Relaxed structures: P4/mbm Hf3Si2(110) on Pm-3m ScPd3(111)

3 cells of Hf3Si2(110) on 4 of ScPd3(111), with [1-10] along [1-21]; the film is strained by +2.6% and −1.7% in the plane and −0.2% along its normal. The learned potential PET-MAD placed the film on the substrate, for up to three pairs of terminations. DFT then relaxed up to 6 Å on each side of the interface, with the rest of the substrate held and the rest of the film rigid, and the same atoms of each slab alone.

The interface (54 Hf, 72 Pd, 24 Sc and 36 Si atoms), relaxed in r2SCAN+rVV10:
186
Lattice="0 9.714 0 -11.2168 0 0 0 0 40.32" pbc="T T F"
Pd -5.611 1.642 6.879
Pd -0.003 1.642 6.879
Pd -9.838 4.04 6.881
Pd -6.997 4.039 6.879
Pd -4.229 4.04 6.881
Pd -1.388 4.039 6.879
Pd -8.416 6.499 6.879
Pd -2.807 6.499 6.879
Pd -9.801 8.896 6.879
Pd -7.034 8.897 6.881
Pd -4.192 8.896 6.879
Pd -1.425 8.897 6.881
Sc -8.416 1.623 6.954
Sc -2.808 1.623 6.954
Sc -5.612 6.481 6.954
Sc -0.003 6.481 6.954
Pd -9.819 0.812 9.142
Pd -7.01 0.811 9.142
Pd -4.21 0.812 9.142
Pd -1.402 0.811 9.142
Pd -8.416 3.243 9.142
Sc -5.614 3.239 9.113
Pd -2.808 3.243 9.142
Sc -0.006 3.239 9.113
Pd -9.815 5.668 9.142
Pd -7.014 5.669 9.142
Pd -4.206 5.668 9.142
Pd -1.406 5.669 9.142
Sc -8.418 8.096 9.113
Pd -5.612 8.1 9.142
Sc -2.81 8.096 9.113
Pd -0.004 8.1 9.142
Pd -8.413 0 11.419
Sc -5.608 0 11.419
Pd -2.804 0 11.419
Sc 0 0 11.419
Pd -9.815 2.429 11.419
Pd -7.011 2.429 11.419
Pd -4.206 2.429 11.419
Pd -1.402 2.429 11.419
Sc -8.413 4.857 11.419
Pd -5.608 4.857 11.419
Sc -2.804 4.857 11.419
Pd 0 4.857 11.419
Pd -9.815 7.285 11.419
Pd -7.011 7.285 11.419
Pd -4.206 7.285 11.419
Pd -1.402 7.285 11.419
Sc -8.413 1.619 13.709
Pd -5.608 1.619 13.709
Sc -2.804 1.619 13.709
Pd 0 1.619 13.709
Pd -9.815 4.048 13.709
Pd -7.011 4.048 13.709
Pd -4.206 4.048 13.709
Pd -1.402 4.048 13.709
Pd -8.413 6.476 13.709
Sc -5.608 6.476 13.709
Pd -2.804 6.476 13.709
Sc 0 6.476 13.709
Pd -9.815 8.905 13.709
Pd -7.011 8.905 13.709
Pd -4.206 8.905 13.709
Pd -1.402 8.905 13.709
Sc -5.606 3.193 15.874
Pd -0.001 8.098 15.918
Pd -9.801 0.84 16.003
Pd -7.014 0.788 16.016
Pd -4.201 0.79 16.018
Pd -1.412 0.843 16
Pd -8.42 3.214 16.007
Pd -2.796 3.216 16.011
Pd -9.838 5.639 16.018
Pd -1.381 5.64 16.021
Pd -7.022 5.684 15.962
Pd -4.198 5.684 15.962
Sc -8.382 8.092 15.985
Sc -2.834 8.093 15.985
Sc 0 3.269 16.105
Pd -5.609 8.042 16.1
Sc -11.214 9.689 18.044
Sc -8.31 4.827 18.103
Sc -2.919 4.839 18.108
Pd -5.616 4.908 18.15
Sc -5.607 9.682 18.131
Pd -9.883 7.337 18.155
Pd -1.333 7.341 18.157
Pd -6.959 2.477 18.307
Pd -4.252 2.483 18.317
Pd -8.484 0.065 18.359
Pd -2.722 0.074 18.35
Pd -9.761 2.449 18.494
Pd -1.449 2.456 18.495
Pd -11.214 4.839 19.065
Pd -7.314 7.458 19.141
Pd -3.888 7.488 19.168
Si -9.389 6.176 20.096
Si -5.596 6.151 20.058
Si -1.82 6.173 20.097
Hf -7.501 1.296 20.518
Hf -3.714 1.28 20.519
Hf -11.213 1.459 20.62
Hf -5.596 3.649 20.896
Hf -9.376 8.669 20.984
Hf -1.824 8.668 20.987
Hf -9.347 3.717 21.091
Hf -1.875 3.713 21.088
Hf -5.62 8.608 21.175
Hf -11.214 6.207 22.011
Hf -7.484 6.167 21.965
Hf -3.725 6.172 21.969
Si -9.325 1.312 22.44
Si -5.607 1.319 22.409
Si -1.887 1.31 22.439
Hf -11.215 3.004 23.596
Hf -7.468 3.003 23.578
Hf -3.743 3 23.577
Si -5.604 4.939 23.577
Si -9.34 4.953 23.602
Si -1.872 4.953 23.602
Si -9.339 7.407 23.593
Si -5.607 7.379 23.615
Si -1.871 7.409 23.594
Hf -7.466 9.345 23.6
Hf -3.747 9.343 23.599
Hf -11.213 9.356 23.578
Si -5.606 1.325 24.84
Si -9.343 1.315 24.851
Si -1.869 1.314 24.851
Hf -11.214 6.174 25.325
Hf -7.475 6.169 25.319
Hf -3.736 6.17 25.319
Hf -9.344 3.745 26.078
Hf -5.605 3.745 26.078
Hf -1.867 3.745 26.078
Hf -9.344 8.602 26.078
Hf -5.605 8.602 26.078
Hf -1.866 8.602 26.078
Hf -11.214 1.317 26.832
Hf -7.475 1.317 26.832
Hf -3.736 1.317 26.832
Si -9.345 6.173 27.322
Si -5.606 6.173 27.322
Si -1.867 6.173 27.322
Si -9.345 0.11 28.544
Si -5.606 0.11 28.544
Si -1.867 0.11 28.544
Si -9.345 2.524 28.544
Si -5.606 2.524 28.544
Si -1.867 2.524 28.544
Hf -11.214 4.489 28.544
Hf -7.475 4.489 28.544
Hf -3.736 4.489 28.544
Hf -11.214 7.858 28.544
Hf -7.475 7.858 28.544
Hf -3.736 7.858 28.544
Si -9.344 6.174 29.764
Si -5.605 6.174 29.764
Si -1.866 6.174 29.764
Hf -11.215 1.318 30.266
Hf -7.476 1.318 30.266
Hf -3.737 1.318 30.266
Hf -9.347 3.736 30.992
Hf -5.608 3.736 30.992
Hf -1.869 3.736 30.992
Hf -9.347 8.611 30.991
Hf -5.608 8.611 30.991
Hf -1.869 8.611 30.991
Hf -11.216 6.173 31.819
Hf -7.477 6.173 31.819
Hf -3.738 6.173 31.819
Si -9.347 1.316 32.341
Si -5.608 1.316 32.341
Si -1.869 1.316 32.341
Hf -7.478 3.07 33.306
Hf -3.739 3.07 33.306
Hf 0 3.07 33.306
Hf -7.479 9.275 33.304
Hf -3.74 9.275 33.304
Hf -0.001 9.275 33.304
Si -9.347 4.967 33.468
Si -5.609 4.967 33.468
Si -1.869 4.967 33.468
Si -9.347 7.379 33.469
Si -5.608 7.379 33.469
Si -1.869 7.379 33.469

The strained slab of P4/mbm Hf3Si2(110) alone (54 Hf and 36 Si atoms), relaxed in r2SCAN+rVV10:
90
Lattice="0 9.714 0 -11.2168 0 0 0 0 26.88" pbc="T T F"
Si -9.345 6.158 6.68
Si -5.606 6.158 6.68
Si -1.867 6.158 6.68
Hf -11.214 1.302 7.232
Hf -7.475 1.302 7.232
Hf -3.736 1.302 7.232
Hf -9.345 3.725 7.805
Hf -5.606 3.725 7.805
Hf -1.867 3.725 7.805
Hf -9.345 8.591 7.805
Hf -5.606 8.591 7.805
Hf -1.867 8.591 7.805
Hf -11.214 6.158 8.63
Hf -7.475 6.158 8.63
Hf -3.736 6.158 8.63
Si -9.345 1.301 9.083
Si -5.606 1.301 9.083
Si -1.867 1.301 9.083
Hf -11.214 2.986 10.283
Hf -7.475 2.986 10.283
Hf -3.736 2.986 10.283
Si -9.345 4.933 10.303
Si -5.606 4.933 10.303
Si -1.867 4.933 10.303
Si -9.345 7.383 10.304
Si -5.606 7.383 10.304
Si -1.867 7.383 10.304
Hf -11.214 9.33 10.283
Hf -7.475 9.33 10.283
Hf -3.736 9.33 10.283
Si -9.345 1.301 11.529
Si -5.606 1.301 11.529
Si -1.867 1.301 11.529
Hf -11.214 6.158 12.012
Hf -7.475 6.158 12.012
Hf -3.736 6.158 12.012
Hf -9.345 3.73 12.774
Hf -5.606 3.73 12.774
Hf -1.867 3.73 12.774
Hf -9.344 8.587 12.774
Hf -5.606 8.587 12.774
Hf -1.867 8.587 12.774
Hf -11.214 1.301 13.528
Hf -7.475 1.301 13.528
Hf -3.736 1.301 13.528
Si -9.345 6.158 14.019
Si -5.606 6.158 14.019
Si -1.867 6.158 14.019
Si -9.345 0.094 15.24
Si -5.606 0.094 15.24
Si -1.867 0.094 15.24
Si -9.345 2.508 15.24
Si -5.606 2.508 15.24
Si -1.867 2.508 15.24
Hf -11.214 4.474 15.241
Hf -7.475 4.474 15.241
Hf -3.736 4.474 15.241
Hf -11.214 7.843 15.241
Hf -7.475 7.843 15.241
Hf -3.736 7.843 15.241
Si -9.344 6.158 16.46
Si -5.605 6.158 16.46
Si -1.866 6.158 16.46
Hf -11.215 1.302 16.963
Hf -7.476 1.302 16.963
Hf -3.737 1.302 16.963
Hf -9.347 3.72 17.688
Hf -5.609 3.72 17.688
Hf -1.87 3.72 17.688
Hf -9.347 8.595 17.687
Hf -5.608 8.595 17.687
Hf -1.869 8.595 17.687
Hf -11.216 6.157 18.515
Hf -7.477 6.157 18.515
Hf -3.738 6.157 18.515
Si -9.347 1.3 19.037
Si -5.608 1.3 19.037
Si -1.869 1.3 19.037
Hf -7.478 3.054 20.003
Hf -3.739 3.054 20.003
Hf 0 3.054 20.003
Hf -7.479 9.259 20
Hf -3.74 9.259 20
Hf -0.001 9.259 20
Si -9.348 4.952 20.164
Si -5.609 4.952 20.164
Si -1.87 4.952 20.164
Si -9.347 7.364 20.166
Si -5.608 7.364 20.166
Si -1.869 7.364 20.166

The interface (54 Hf, 72 Pd, 24 Sc and 36 Si atoms), relaxed in r2SCAN+rVV10:
186
Lattice="0 9.714 0 -11.2168 0 0 0 0 40.32" pbc="T T F"
Pd -5.611 1.642 6.538
Pd -0.003 1.642 6.538
Pd -9.838 4.04 6.54
Pd -6.997 4.039 6.538
Pd -4.229 4.04 6.54
Pd -1.388 4.039 6.538
Pd -8.416 6.499 6.538
Pd -2.807 6.499 6.538
Pd -9.801 8.896 6.538
Pd -7.034 8.897 6.54
Pd -4.192 8.896 6.538
Pd -1.425 8.897 6.54
Sc -8.416 1.623 6.613
Sc -2.808 1.623 6.613
Sc -5.612 6.481 6.613
Sc -0.003 6.481 6.613
Pd -9.819 0.812 8.8
Pd -7.01 0.811 8.801
Pd -4.21 0.812 8.8
Pd -1.402 0.811 8.801
Pd -8.416 3.243 8.801
Sc -5.614 3.239 8.772
Pd -2.808 3.243 8.801
Sc -0.006 3.239 8.772
Pd -9.815 5.668 8.801
Pd -7.014 5.669 8.8
Pd -4.206 5.668 8.801
Pd -1.406 5.669 8.8
Sc -8.418 8.096 8.772
Pd -5.612 8.1 8.801
Sc -2.81 8.096 8.772
Pd -0.004 8.1 8.801
Pd -8.413 0 11.078
Sc -5.608 0 11.078
Pd -2.804 0 11.078
Sc 0 0 11.078
Pd -9.815 2.429 11.078
Pd -7.011 2.429 11.078
Pd -4.206 2.429 11.078
Pd -1.402 2.429 11.078
Sc -8.413 4.857 11.078
Pd -5.608 4.857 11.078
Sc -2.804 4.857 11.078
Pd 0 4.857 11.078
Pd -9.815 7.285 11.078
Pd -7.011 7.285 11.078
Pd -4.206 7.285 11.078
Pd -1.402 7.285 11.078
Sc -8.413 1.619 13.368
Pd -5.608 1.619 13.368
Sc -2.804 1.619 13.368
Pd 0 1.619 13.368
Pd -9.815 4.048 13.368
Pd -7.011 4.048 13.368
Pd -4.206 4.048 13.368
Pd -1.402 4.048 13.368
Pd -8.413 6.476 13.368
Sc -5.608 6.476 13.368
Pd -2.804 6.476 13.368
Sc 0 6.476 13.368
Pd -9.815 8.905 13.368
Pd -7.011 8.905 13.368
Pd -4.206 8.905 13.368
Pd -1.402 8.905 13.368
Pd -4.195 0.749 15.648
Pd -1.413 0.75 15.645
Sc -5.609 3.228 15.595
Pd -2.809 3.193 15.627
Sc -0.001 3.232 15.595
Pd -9.838 5.72 15.575
Pd -6.986 5.72 15.578
Pd -9.797 0.808 15.737
Pd -7.029 0.803 15.726
Pd -8.415 3.247 15.65
Pd -4.215 5.685 15.661
Pd -1.396 5.688 15.653
Sc -8.414 8.147 15.654
Pd -5.603 8.067 15.723
Sc -2.804 8.059 15.684
Pd -0.004 8.072 15.726
Sc -2.796 4.835 17.649
Sc -8.415 5.16 17.579
Sc -5.545 9.635 17.8
Sc -0.069 9.662 17.808
Pd -4.141 2.264 17.932
Pd -1.49 2.277 17.912
Pd -11.136 5.021 17.907
Pd -5.697 4.989 17.915
Pd -9.853 2.517 17.983
Pd -6.978 2.5 17.966
Pd -9.763 7.504 18.183
Pd -7.058 7.479 18.177
Pd -2.812 9.524 18.177
Pd -4.258 7.196 18.427
Pd -1.336 7.23 18.401
Pd -8.4 0.197 18.478
Hf -0.811 3.669 19.932
Hf -8.358 3.605 20.023
Hf -4.685 3.703 19.954
Hf -2.771 1.29 20.316
Hf -10.162 1.278 20.438
Hf -6.537 1.296 20.437
Hf -10.274 6.127 20.355
Hf -6.462 6.136 20.355
Hf -2.741 6.188 20.438
Hf -8.357 8.559 21.035
Hf -4.622 8.563 21.107
Hf -0.88 8.567 21.113
Si -2.744 3.725 21.737
Si -10.235 3.713 21.802
Si -6.487 3.72 21.805
Si -10.219 0.041 22.837
Si -6.496 0.041 22.833
Si -2.753 0.064 22.816
Si -10.225 7.363 22.816
Si -6.493 7.362 22.816
Hf -8.357 2.012 22.925
Hf -4.617 2.01 22.901
Hf -0.885 2.004 22.9
Hf -8.362 5.41 22.921
Hf -4.61 5.412 22.911
Hf -0.888 5.412 22.911
Si -2.751 7.387 22.857
Si -2.75 3.703 24.136
Si -10.236 3.712 24.166
Si -6.483 3.714 24.168
Hf -8.358 8.564 24.57
Hf -4.625 8.572 24.569
Hf -0.877 8.573 24.569
Hf -10.228 1.283 25.355
Hf -6.489 1.283 25.355
Hf -2.75 1.283 25.355
Hf -10.228 6.14 25.355
Hf -6.489 6.14 25.355
Hf -2.75 6.14 25.355
Hf -8.359 3.712 26.109
Hf -4.62 3.712 26.109
Hf -0.881 3.712 26.109
Si -10.229 8.569 26.599
Si -6.49 8.569 26.599
Si -2.751 8.569 26.599
Hf -8.359 0.539 27.821
Hf -4.62 0.539 27.821
Hf -0.881 0.539 27.821
Si -10.229 2.505 27.821
Si -6.49 2.505 27.821
Si -2.751 2.505 27.821
Si -10.229 4.919 27.821
Si -6.49 4.919 27.821
Si -2.751 4.919 27.821
Hf -8.359 6.885 27.821
Hf -4.62 6.885 27.821
Hf -0.881 6.885 27.821
Si -10.227 8.569 29.031
Si -6.488 8.569 29.031
Si -2.749 8.569 29.031
Hf -8.361 3.714 29.523
Hf -4.622 3.714 29.523
Hf -0.883 3.714 29.523
Hf -10.23 1.285 30.266
Hf -6.491 1.285 30.266
Hf -2.752 1.285 30.266
Hf -10.231 6.138 30.268
Hf -6.492 6.138 30.268
Hf -2.753 6.138 30.268
Hf -8.36 8.572 31.064
Hf -4.621 8.572 31.064
Hf -0.882 8.572 31.064
Si -10.231 3.712 31.484
Si -6.492 3.712 31.484
Si -2.753 3.712 31.484
Si -10.229 0.046 32.703
Si -6.49 0.046 32.703
Si -2.751 0.046 32.703
Hf -8.361 2.038 32.743
Hf -4.622 2.038 32.743
Hf -0.883 2.038 32.743
Hf -8.362 5.386 32.744
Hf -4.623 5.386 32.744
Hf -0.884 5.386 32.744
Si -10.23 7.379 32.7
Si -6.491 7.379 32.7
Si -2.752 7.379 32.7
Si -10.229 3.712 33.838
Si -6.49 3.712 33.838
Si -2.751 3.712 33.838

The strained slab of P4/mbm Hf3Si2(110) alone (54 Hf and 36 Si atoms), relaxed in r2SCAN+rVV10:
90
Lattice="0 9.714 0 -11.2168 0 0 0 0 28" pbc="T T F"
Hf -8.362 3.721 6.971
Hf -4.623 3.721 6.971
Hf -0.884 3.721 6.971
Hf -10.231 1.292 7.546
Hf -6.492 1.292 7.546
Hf -2.753 1.292 7.546
Hf -10.232 6.147 7.546
Hf -6.493 6.147 7.546
Hf -2.754 6.147 7.546
Hf -8.362 8.577 8.398
Hf -4.623 8.577 8.398
Hf -0.884 8.577 8.398
Si -10.232 3.72 8.818
Si -6.493 3.72 8.818
Si -2.754 3.72 8.818
Si -10.231 0.084 10.004
Si -6.492 0.084 10.004
Si -2.753 0.084 10.004
Hf -8.362 2.033 10.004
Hf -4.623 2.033 10.004
Hf -0.884 2.033 10.004
Hf -8.362 5.406 10.004
Hf -4.623 5.406 10.004
Hf -0.884 5.406 10.004
Si -10.231 7.355 10.004
Si -6.492 7.355 10.004
Si -2.754 7.355 10.004
Si -10.232 3.719 11.247
Si -6.493 3.719 11.247
Si -2.754 3.719 11.247
Hf -8.362 8.576 11.724
Hf -4.623 8.576 11.724
Hf -0.884 8.576 11.724
Hf -10.231 1.291 12.49
Hf -6.492 1.291 12.49
Hf -2.753 1.291 12.49
Hf -10.231 6.148 12.489
Hf -6.492 6.148 12.489
Hf -2.753 6.148 12.489
Hf -8.362 3.719 13.243
Hf -4.623 3.719 13.243
Hf -0.884 3.719 13.243
Si -10.232 8.576 13.734
Si -6.493 8.576 13.734
Si -2.754 8.576 13.734
Hf -8.362 0.547 14.956
Hf -4.623 0.547 14.956
Hf -0.884 0.547 14.956
Si -10.232 2.512 14.955
Si -6.493 2.512 14.955
Si -2.754 2.512 14.955
Si -10.232 4.927 14.955
Si -6.493 4.927 14.955
Si -2.754 4.927 14.955
Hf -8.362 6.892 14.956
Hf -4.623 6.892 14.956
Hf -0.884 6.892 14.956
Si -10.23 8.577 16.166
Si -6.492 8.577 16.166
Si -2.753 8.577 16.166
Hf -8.364 3.721 16.658
Hf -4.625 3.721 16.658
Hf -0.886 3.721 16.658
Hf -10.233 1.293 17.401
Hf -6.494 1.293 17.401
Hf -2.755 1.293 17.401
Hf -10.234 6.145 17.402
Hf -6.495 6.145 17.402
Hf -2.756 6.145 17.402
Hf -8.363 8.579 18.199
Hf -4.624 8.579 18.199
Hf -0.885 8.579 18.199
Si -10.234 3.719 18.619
Si -6.495 3.719 18.619
Si -2.756 3.719 18.619
Si -10.232 0.054 19.838
Si -6.493 0.054 19.838
Si -2.754 0.054 19.838
Si -10.233 7.387 19.834
Si -6.494 7.387 19.834
Si -2.755 7.387 19.834
Hf -8.364 2.045 19.878
Hf -4.625 2.045 19.878
Hf -0.886 2.045 19.878
Hf -8.365 5.393 19.879
Hf -4.626 5.393 19.879
Hf -0.887 5.393 19.879
Si -10.232 3.719 20.973
Si -6.493 3.719 20.973
Si -2.754 3.719 20.973

The interface (54 Hf, 72 Pd, 24 Sc and 36 Si atoms), relaxed in r2SCAN+rVV10:
186
Lattice="0 9.714 0 -11.2168 0 0 0 0 40.32" pbc="T T F"
Sc -8.416 1.623 6.837
Pd -5.611 1.642 6.761
Sc -2.808 1.623 6.837
Pd -0.003 1.642 6.761
Pd -9.838 4.04 6.764
Pd -6.997 4.039 6.762
Pd -4.229 4.04 6.764
Pd -1.388 4.039 6.762
Pd -8.416 6.499 6.761
Sc -5.612 6.481 6.837
Pd -2.807 6.499 6.761
Sc -0.003 6.481 6.837
Pd -9.801 8.896 6.762
Pd -7.034 8.897 6.764
Pd -4.192 8.896 6.762
Pd -1.425 8.897 6.764
Pd -9.819 0.812 9.024
Pd -7.01 0.811 9.024
Pd -4.21 0.812 9.024
Pd -1.402 0.811 9.024
Pd -8.416 3.243 9.024
Sc -5.614 3.239 8.995
Pd -2.808 3.243 9.024
Sc -0.006 3.239 8.995
Pd -9.815 5.668 9.024
Pd -7.014 5.669 9.024
Pd -4.206 5.668 9.024
Pd -1.406 5.669 9.024
Sc -8.418 8.096 8.995
Pd -5.612 8.1 9.024
Sc -2.81 8.096 8.995
Pd -0.004 8.1 9.024
Pd -8.413 0 11.301
Sc -5.608 0 11.301
Pd -2.804 0 11.301
Sc 0 0 11.301
Pd -9.815 2.429 11.301
Pd -7.011 2.429 11.301
Pd -4.206 2.429 11.301
Pd -1.402 2.429 11.301
Sc -8.413 4.857 11.301
Pd -5.608 4.857 11.301
Sc -2.804 4.857 11.301
Pd 0 4.857 11.301
Pd -9.815 7.285 11.301
Pd -7.011 7.285 11.301
Pd -4.206 7.285 11.301
Pd -1.402 7.285 11.301
Sc -8.413 1.619 13.591
Pd -5.608 1.619 13.591
Sc -2.804 1.619 13.591
Pd 0 1.619 13.591
Pd -9.815 4.048 13.591
Pd -7.011 4.048 13.591
Pd -4.206 4.048 13.591
Pd -1.402 4.048 13.591
Pd -8.413 6.476 13.591
Sc -5.608 6.476 13.591
Pd -2.804 6.476 13.591
Sc 0 6.476 13.591
Pd -9.815 8.905 13.591
Pd -7.011 8.905 13.591
Pd -4.206 8.905 13.591
Pd -1.402 8.905 13.591
Pd -7.031 0.868 15.741
Pd -9.823 0.835 15.822
Pd -4.145 0.863 15.778
Sc -2.79 8.038 15.811
Sc -8.419 8.072 15.816
Pd -5.603 8.098 15.822
Pd -1.371 0.815 15.853
Sc -5.605 3.307 15.908
Pd -9.805 5.597 15.892
Pd -4.184 5.636 15.949
Pd -11.215 7.979 15.886
Pd -8.389 3.222 15.993
Pd -2.787 3.215 15.997
Sc -11.215 3.262 15.98
Pd -1.4 5.605 15.957
Pd -7.007 5.681 15.957
Sc -5.617 0.334 17.74
Sc -11.136 9.575 17.85
Pd -2.853 0.039 18.024
Pd -8.29 0.224 18.006
Pd -4.205 7.347 18.119
Sc -2.818 4.718 18.232
Sc -8.352 4.783 18.153
Pd -9.855 6.936 18.225
Pd -7.011 7.482 18.182
Pd -9.789 2.292 18.339
Pd -1.36 6.916 18.349
Pd -1.388 2.223 18.39
Pd -4.192 2.481 18.436
Pd -5.613 5.059 18.379
Pd -6.963 2.577 18.634
Pd -11.11 4.425 19.384
Si -9.13 8.631 19.645
Si -1.673 8.764 19.733
Si -5.412 8.537 19.775
Si -9.099 2.745 20.614
Si -5.419 2.709 20.58
Hf -7.229 0.651 20.734
Hf -3.601 0.716 20.729
Si -1.692 2.757 20.694
Hf -11.011 0.795 20.774
Si -9.221 5.123 20.837
Si -5.372 5.098 20.752
Si -1.664 5.143 20.839
Hf -3.472 7.04 20.832
Hf -11.044 7.102 20.825
Hf -7.326 6.986 20.871
Si -9.146 8.78 21.996
Si -1.682 8.802 22.043
Si -5.402 8.727 22.059
Hf -7.281 3.907 22.368
Hf -3.539 3.902 22.395
Hf -11.019 3.904 22.458
Hf -9.125 1.514 23.145
Hf -5.42 1.492 23.149
Hf -1.681 1.522 23.169
Hf -9.179 6.347 23.236
Hf -5.4 6.312 23.227
Hf -1.655 6.356 23.237
Hf -11.011 8.805 23.959
Hf -7.28 8.78 23.967
Hf -3.542 8.789 23.98
Si -9.132 3.916 24.44
Si -5.414 3.904 24.428
Si -1.681 3.925 24.446
Si -9.148 0.281 25.663
Si -5.409 0.281 25.663
Si -1.67 0.281 25.663
Hf -11.017 2.246 25.663
Hf -7.278 2.246 25.663
Hf -3.539 2.246 25.663
Hf -11.017 5.615 25.663
Hf -7.278 5.615 25.663
Hf -3.539 5.615 25.663
Si -9.148 7.581 25.663
Si -5.409 7.581 25.663
Si -1.67 7.581 25.663
Si -9.148 3.931 26.885
Si -5.409 3.931 26.885
Si -1.67 3.931 26.885
Hf -11.017 8.788 27.375
Hf -7.278 8.788 27.375
Hf -3.539 8.788 27.375
Hf -9.147 1.502 28.129
Hf -5.409 1.502 28.129
Hf -1.67 1.502 28.129
Hf -9.148 6.359 28.129
Hf -5.409 6.359 28.129
Hf -1.67 6.359 28.129
Hf -11.017 3.932 28.879
Hf -7.278 3.932 28.879
Hf -3.539 3.932 28.879
Si -9.147 8.787 29.352
Si -5.408 8.787 29.352
Si -1.669 8.787 29.352
Hf -11.017 0.77 30.588
Hf -7.278 0.77 30.588
Hf -3.539 0.77 30.588
Si -9.147 2.716 30.588
Si -5.408 2.716 30.588
Si -1.669 2.716 30.588
Si -9.148 5.148 30.59
Si -5.409 5.148 30.59
Si -1.67 5.148 30.59
Hf -11.017 7.096 30.59
Hf -7.278 7.096 30.59
Hf -3.539 7.096 30.59
Si -9.149 8.789 31.759
Si -5.41 8.789 31.759
Si -1.671 8.789 31.759
Hf -11.018 3.931 32.19
Hf -7.279 3.931 32.19
Hf -3.54 3.931 32.19
Hf -9.15 1.518 33.063
Hf -5.411 1.518 33.063
Hf -1.672 1.518 33.063
Hf -9.148 6.349 33.065
Hf -5.409 6.349 33.065
Hf -1.67 6.349 33.065
Hf -11.019 8.792 33.591
Hf -7.28 8.792 33.591
Hf -3.542 8.792 33.591

The strained slab of P4/mbm Hf3Si2(110) alone (54 Hf and 36 Si atoms), relaxed in r2SCAN+rVV10:
90
Lattice="0 9.714 0 -11.2168 0 0 0 0 28" pbc="T T F"
Si -9.088 8.759 7.015
Si -5.349 8.759 7.015
Si -1.61 8.759 7.015
Hf -10.957 0.733 8.09
Hf -7.219 0.733 8.09
Hf -3.48 0.733 8.09
Si -9.088 2.706 8.139
Si -5.349 2.706 8.139
Si -1.61 2.706 8.139
Si -9.088 5.098 8.139
Si -5.349 5.098 8.139
Si -1.61 5.098 8.139
Hf -10.958 7.07 8.09
Hf -7.219 7.07 8.09
Hf -3.48 7.07 8.09
Si -9.088 8.759 9.369
Si -5.349 8.759 9.369
Si -1.61 8.759 9.369
Hf -10.957 3.902 9.778
Hf -7.218 3.902 9.778
Hf -3.479 3.902 9.778
Hf -9.088 1.477 10.595
Hf -5.349 1.477 10.595
Hf -1.61 1.477 10.595
Hf -9.088 6.327 10.595
Hf -5.349 6.327 10.595
Hf -1.61 6.327 10.595
Hf -10.957 8.758 11.325
Hf -7.218 8.758 11.325
Hf -3.48 8.758 11.325
Si -9.088 3.902 11.828
Si -5.349 3.902 11.828
Si -1.61 3.902 11.828
Si -9.088 0.252 13.045
Si -5.349 0.252 13.045
Si -1.61 0.252 13.045
Hf -10.957 2.217 13.045
Hf -7.218 2.217 13.045
Hf -3.479 2.217 13.045
Hf -10.957 5.586 13.045
Hf -7.218 5.586 13.045
Hf -3.479 5.586 13.045
Si -9.088 7.551 13.045
Si -5.349 7.551 13.045
Si -1.61 7.551 13.045
Si -9.088 3.902 14.267
Si -5.349 3.902 14.267
Si -1.61 3.902 14.267
Hf -10.957 8.759 14.757
Hf -7.218 8.759 14.757
Hf -3.48 8.759 14.757
Hf -9.087 1.473 15.511
Hf -5.348 1.473 15.511
Hf -1.61 1.473 15.511
Hf -9.088 6.33 15.511
Hf -5.349 6.33 15.511
Hf -1.61 6.33 15.511
Hf -10.957 3.903 16.261
Hf -7.218 3.903 16.261
Hf -3.479 3.903 16.261
Si -9.087 8.758 16.734
Si -5.348 8.758 16.734
Si -1.609 8.758 16.734
Hf -10.957 0.741 17.97
Hf -7.218 0.741 17.97
Hf -3.479 0.741 17.97
Si -9.087 2.686 17.969
Si -5.348 2.686 17.969
Si -1.609 2.686 17.969
Si -9.088 5.119 17.972
Si -5.349 5.119 17.972
Si -1.61 5.119 17.972
Hf -10.957 7.067 17.972
Hf -7.218 7.067 17.972
Hf -3.479 7.067 17.972
Si -9.089 8.76 19.141
Si -5.35 8.76 19.141
Si -1.611 8.76 19.141
Hf -10.958 3.902 19.572
Hf -7.219 3.902 19.572
Hf -3.48 3.902 19.572
Hf -9.09 1.489 20.445
Hf -5.351 1.489 20.445
Hf -1.612 1.489 20.445
Hf -9.088 6.32 20.446
Hf -5.349 6.32 20.446
Hf -1.61 6.32 20.446
Hf -10.959 8.763 20.973
Hf -7.22 8.763 20.973
Hf -3.482 8.763 20.973
